Relaxed point defects in Li6CdGe3Te2S4Se4 (C2)

Each is one defect in a periodic cell, named by the atoms that it adds and removes. Nearby atoms may have rearranged, and its site needn't be the most stable one. Unless it was free, the lattice is the bulk crystal's, which may come from another functional.

Cd in place of one Li atom (Cd7Ge18Li35S24Se24Te12, charge +1), loosely relaxed in r2SCAN:
120
Lattice="12.6584 5.8914 0.0372 -6.3222 2.9457 -12.8114 -6.3292 14.7286 -0.0186" pbc="T T T"
Ge -6.319 14.479 -12.809
S -1.775 10.421 -12.212
S -8.105 13.351 -12.223
S 4.553 13.354 -12.19
S -1.778 16.299 -12.207
S -8.086 19.202 -12.237
S -1.785 22.187 -12.206
Li -3.498 12.051 -11.657
Li -9.855 14.953 -11.671
Li -3.514 17.919 -11.655
Cd -3.639 6.058 -11.569
Li 2.804 9.088 -11.641
Li 2.796 14.977 -11.629
Te 0.656 7.331 -10.857
Te -5.659 10.274 -10.891
Te 0.651 13.214 -10.87
Te -5.654 16.154 -10.888
Te 0.662 19.105 -10.869
Te -5.821 4.329 -10.848
Li -1.353 9.213 -10.229
Li -7.733 12.118 -10.226
Li 4.854 12.15 -10.169
Li -1.395 15.06 -10.213
Li -7.676 17.97 -10.209
Li -1.38 20.939 -10.213
Se -9.44 16.314 -9.562
Se 3.196 10.4 -9.505
Se -3.113 13.355 -9.522
Se 3.217 16.3 -9.505
Se -3.113 19.249 -9.531
Se -3.077 7.517 -9.449
Ge 1.338 5.721 -8.876
Ge -5.041 8.707 -8.875
Ge 1.32 11.618 -8.879
Ge -4.997 14.557 -8.896
Ge 1.332 17.504 -8.881
Ge 7.671 8.654 -8.828
S -0.451 4.49 -8.363
S -0.468 10.392 -8.353
S -6.791 13.334 -8.383
S -0.459 16.279 -8.366
S 5.875 7.439 -8.34
S 5.868 13.323 -8.346
Li -2.402 11.712 -7.757
Li -8.733 14.646 -7.791
Li -2.401 17.588 -7.769
Li -2.371 5.779 -7.711
Li 3.925 8.753 -7.742
Li 3.917 14.65 -7.738
Se -4.314 16.009 -7.153
Se -4.32 4.241 -7.148
Se 2.009 7.177 -7.134
Se -4.327 10.133 -7.138
Se 2.008 13.065 -7.136
Se 2.015 18.961 -7.141
Cd 0.014 8.777 -6.391
Cd -6.348 11.734 -6.407
Cd 0.003 14.663 -6.404
Cd -6.322 17.589 -6.419
Cd 0.006 20.536 -6.386
Cd 6.322 11.716 -6.349
Se -2.001 13.072 -5.656
Se -8.337 16.005 -5.683
Se -2.01 18.951 -5.66
Se -1.996 7.181 -5.648
Se 4.318 10.12 -5.645
Se 4.323 16.014 -5.639
Li -3.919 14.64 -5.053
Li 2.408 5.805 -5.035
Li -3.916 8.755 -5.035
Li 8.743 8.75 -5.007
Li 2.409 11.707 -5.026
Li 2.407 17.593 -5.037
S 0.465 4.489 -4.44
S 6.797 7.442 -4.419
S 0.471 10.389 -4.426
S -5.863 13.335 -4.445
S 6.801 13.339 -4.407
S 0.465 16.28 -4.432
Ge -1.323 5.715 -3.913
Ge 5.009 8.671 -3.898
Ge -1.323 11.614 -3.915
Ge -7.659 14.553 -3.938
Ge 5.008 14.568 -3.889
Ge -1.327 17.498 -3.92
Se -3.209 4.518 -3.288
Se 3.119 7.47 -3.286
Se -3.208 10.415 -3.284
Se 3.124 13.363 -3.267
Se -3.207 16.29 -3.282
Se 3.115 19.247 -3.271
Li 1.388 3.242 -2.618
Li 7.731 6.23 -2.568
Li 1.412 9.174 -2.584
Li -4.932 12.107 -2.598
Li 7.727 12.113 -2.56
Li 1.399 15.058 -2.587
Te -0.67 1.449 -1.937
Te 5.662 4.389 -1.92
Te -0.653 7.331 -1.938
Te 5.673 10.276 -1.911
Te -0.636 13.206 -1.928
Te 5.68 16.167 -1.9
Li 3.562 6.192 -1.167
Li -2.812 9.091 -1.155
Li -2.783 14.924 -1.207
Li 9.841 9.087 -1.125
Li 3.525 12.031 -1.141
Li 3.528 17.911 -1.149
S 1.788 4.567 -0.646
S 8.118 7.462 -0.573
S 1.788 10.405 -0.587
S -4.539 13.358 -0.599
S 8.118 13.353 -0.568
S 1.767 16.305 -0.584
Ge -0.032 5.689 0
Ge 6.337 8.601 0.008
Ge 6.331 14.481 0.018
Ge 0.016 17.481 -0.011
Ge 6.311 20.358 -0.027

One interstitial Li atom (Cd6Ge18Li37S24Se24Te12, charge +1), relaxed in r2SCAN:
121
Lattice="12.6584 5.8914 0.0372 -6.3222 2.9457 -12.8114 -6.3292 14.7286 -0.0186" pbc="T T T"
Ge -6.316 14.472 -12.785
Ge 0.015 17.42 -12.79
Ge -6.33 20.38 -12.806
S -1.774 10.405 -12.186
S -8.107 13.345 -12.217
S 4.555 13.35 -12.196
S -1.774 16.294 -12.208
S -8.111 19.25 -12.214
S -1.77 22.18 -12.206
Li 2.814 9.056 -11.662
Li -3.532 12.019 -11.672
Li -9.84 14.979 -11.673
Li -3.513 17.913 -11.662
Li -3.518 6.142 -11.649
Li 2.837 14.982 -11.643
Te -5.651 4.37 -10.887
Te 0.66 7.323 -10.861
Te -5.675 10.266 -10.888
Te 0.655 13.238 -10.916
Te -5.663 16.165 -10.883
Te 0.677 19.109 -10.88
Li -1.399 9.156 -10.192
Li -7.727 12.094 -10.225
Li 4.981 12.108 -10.22
Li -1.409 15.059 -10.219
Li -7.725 17.997 -10.229
Li -1.38 20.937 -10.218
Se -3.117 7.461 -9.514
Se 3.251 10.404 -9.541
Se -3.125 13.359 -9.549
Se -9.435 16.29 -9.543
Se 3.213 16.279 -9.495
Se -3.103 19.234 -9.54
Ge 1.377 11.632 -8.986
Ge 1.339 5.696 -8.898
Ge -5.013 8.656 -8.907
Ge 7.67 8.654 -8.863
Ge -5.009 14.558 -8.905
Ge 1.345 17.519 -8.894
S -0.455 4.488 -8.363
S 5.876 7.429 -8.352
S -6.792 13.325 -8.387
S -0.474 16.31 -8.401
S -0.427 10.409 -8.33
S 5.859 13.32 -8.344
Li -2.412 5.783 -7.772
Li 3.948 8.745 -7.756
Li -2.539 11.665 -7.839
Li -8.729 14.642 -7.78
Li -2.419 17.601 -7.762
Li 3.937 14.644 -7.723
Se -4.318 16.005 -7.159
Se -4.315 4.21 -7.149
Se 2.056 7.137 -7.149
Se -4.368 10.098 -7.14
Se 1.969 13.049 -7.13
Se 2.018 18.951 -7.132
Cd 0.001 8.591 -6.398
Cd -6.356 11.723 -6.411
Li 0.002 11.711 -6.397
Cd 6.357 11.708 -6.384
Cd 0.003 14.823 -6.393
Cd -6.328 17.595 -6.414
Cd 0.01 20.549 -6.403
Se 4.36 10.093 -5.652
Se -1.965 13.05 -5.662
Se -8.328 16 -5.678
Se -1.997 18.952 -5.658
Se -2.05 7.134 -5.64
Se 4.318 16.002 -5.631
Li -3.93 14.651 -5.064
Li 2.417 5.786 -5.017
Li -3.94 8.745 -5.039
Li 8.743 8.735 -5.011
Li 2.54 11.67 -4.952
Li 2.429 17.605 -5.023
S 0.432 10.409 -4.464
S 0.465 4.485 -4.426
S 6.797 7.426 -4.412
S -5.853 13.327 -4.45
S 6.79 13.315 -4.405
S 0.485 16.311 -4.386
Ge -1.333 5.689 -3.893
Ge 5.011 8.65 -3.889
Ge -7.644 14.556 -3.928
Ge 5.012 14.556 -3.885
Ge -1.331 17.524 -3.892
Ge -1.372 11.629 -3.81
Se -3.22 4.494 -3.277
Se 3.118 7.455 -3.268
Se -3.243 10.4 -3.251
Se -3.2 16.286 -3.291
Se 3.134 19.242 -3.262
Se 3.124 13.364 -3.243
Li 1.402 3.26 -2.577
Li 7.737 6.207 -2.567
Li 1.398 9.152 -2.602
Li -4.967 12.116 -2.58
Li 7.725 12.094 -2.558
Li 1.412 15.064 -2.56
Te -0.648 1.43 -1.923
Te 5.673 4.39 -1.892
Te -0.653 7.315 -1.927
Te 5.669 10.262 -1.914
Te -0.653 13.23 -1.874
Te 5.669 16.153 -1.895
Li 3.522 6.14 -1.128
Li -2.801 9.056 -1.13
Li 9.86 9.066 -1.119
Li 3.529 12.019 -1.128
Li -2.826 14.994 -1.14
Li 3.525 17.918 -1.135
S 1.79 4.515 -0.589
S 8.11 7.455 -0.572
S 1.776 10.4 -0.609
S 8.115 13.336 -0.569
S -4.54 13.354 -0.604
S 1.78 16.306 -0.575
Ge 0.006 5.642 0
Ge 6.323 8.584 -0.001
Ge 6.331 20.373 0.018

Li in place of one Cd atom (Cd5Ge18Li37S24Se24Te12, charge -1), loosely relaxed in r2SCAN:
120
Lattice="12.6584 5.8914 0.0372 -6.3222 2.9457 -12.8114 -6.3292 14.7286 -0.0186" pbc="T T T"
Ge -6.324 8.588 -12.805
Ge -6.324 20.372 -12.808
Ge 0.018 23.324 -12.781
S -1.774 10.398 -12.198
S -8.106 13.342 -12.228
S 4.554 13.342 -12.174
S -1.775 16.289 -12.203
S -8.11 19.242 -12.218
S -1.771 22.189 -12.201
Li -3.524 12.011 -11.657
Li -9.849 14.965 -11.673
Li -3.514 17.91 -11.657
Li -3.535 6.129 -11.637
Li 2.818 9.085 -11.63
Li 2.807 14.962 -11.635
Te -5.663 4.352 -10.868
Te 0.665 7.313 -10.868
Te -5.663 10.259 -10.886
Te 0.661 13.198 -10.867
Te -5.668 16.15 -10.891
Te 0.668 19.091 -10.866
Li -1.391 9.154 -10.206
Li -7.709 12.089 -10.236
Li -1.379 15.042 -10.214
Li -7.729 17.985 -10.226
Li -1.383 20.94 -10.209
Li 4.973 12.131 -10.15
Se -9.438 16.274 -9.551
Se -3.11 7.463 -9.521
Se 3.23 10.406 -9.505
Se -3.115 13.351 -9.527
Se 3.225 16.283 -9.498
Se -3.115 19.235 -9.525
Ge 1.332 5.716 -8.876
Ge -5.02 8.636 -8.894
Ge 1.345 11.606 -8.874
Ge -5.003 14.55 -8.9
Ge 1.344 17.495 -8.872
Ge 7.694 8.669 -8.821
S -0.469 4.495 -8.368
S 5.887 7.425 -8.356
S -0.451 10.379 -8.361
S -6.789 13.321 -8.382
S -0.453 16.268 -8.362
S 5.915 13.297 -8.299
Li -2.465 5.76 -7.763
Li -2.404 11.685 -7.766
Li -8.732 14.638 -7.779
Li -2.402 17.575 -7.763
Li 3.977 8.777 -7.702
Li 3.992 14.616 -7.735
Se -4.395 4.246 -7.15
Se -4.32 10.115 -7.167
Se -4.336 16.009 -7.153
Se 2.031 7.171 -7.139
Se 2.035 13.052 -7.124
Se 2.013 18.945 -7.121
Cd 0.011 8.753 -6.394
Cd -6.327 11.685 -6.416
Li 6.334 11.757 -6.379
Cd 0.021 14.643 -6.397
Cd -6.356 17.603 -6.42
Cd 0.006 20.564 -6.399
Se -2.014 7.166 -5.669
Se -2.003 13.058 -5.66
Se -8.355 16.008 -5.67
Se -2.002 18.947 -5.664
Se 4.409 10.135 -5.637
Se 4.328 16.003 -5.626
Li -3.978 8.722 -5.061
Li 2.405 5.801 -5.028
Li 8.689 8.777 -5.047
Li 2.476 11.645 -5.027
Li -3.921 14.637 -5.049
Li 2.421 17.576 -5.019
S -5.864 13.322 -4.452
S 6.757 13.295 -4.457
S 0.459 4.486 -4.433
S 6.781 7.42 -4.399
S 0.476 10.38 -4.429
S 0.468 16.267 -4.424
Ge -1.339 5.713 -3.921
Ge 4.975 8.664 -3.931
Ge -1.324 11.596 -3.918
Ge 5.033 14.524 -3.9
Ge -7.652 14.554 -3.931
Ge -1.323 17.5 -3.915
Se -3.22 4.514 -3.284
Se 3.119 7.433 -3.256
Se -3.215 10.392 -3.3
Se 3.122 13.352 -3.271
Se -3.207 16.294 -3.283
Se 3.125 19.239 -3.258
Li 1.389 3.265 -2.582
Li 7.726 6.216 -2.561
Li 1.402 9.139 -2.586
Li -4.944 12.091 -2.597
Li 7.695 12.129 -2.605
Li 1.407 15.04 -2.578
Te -0.651 1.419 -1.921
Te 5.673 4.366 -1.902
Te -0.659 7.308 -1.926
Te 5.678 10.242 -1.927
Te -0.656 13.197 -1.926
Te 5.673 16.145 -1.907
Li -2.805 9.069 -1.167
Li 3.548 12.014 -1.155
Li -2.802 14.964 -1.152
Li 3.524 6.129 -1.131
Li 9.854 9.082 -1.119
Li 3.542 17.908 -1.133
S 1.782 4.508 -0.589
S 8.112 7.458 -0.566
S 1.791 10.401 -0.595
S -4.543 13.344 -0.61
S 8.114 13.339 -0.578
S 1.785 16.295 -0.587
Ge 6.324 8.595 0.011
Ge 0.004 11.527 -0.003
Ge 6.334 14.477 0.015
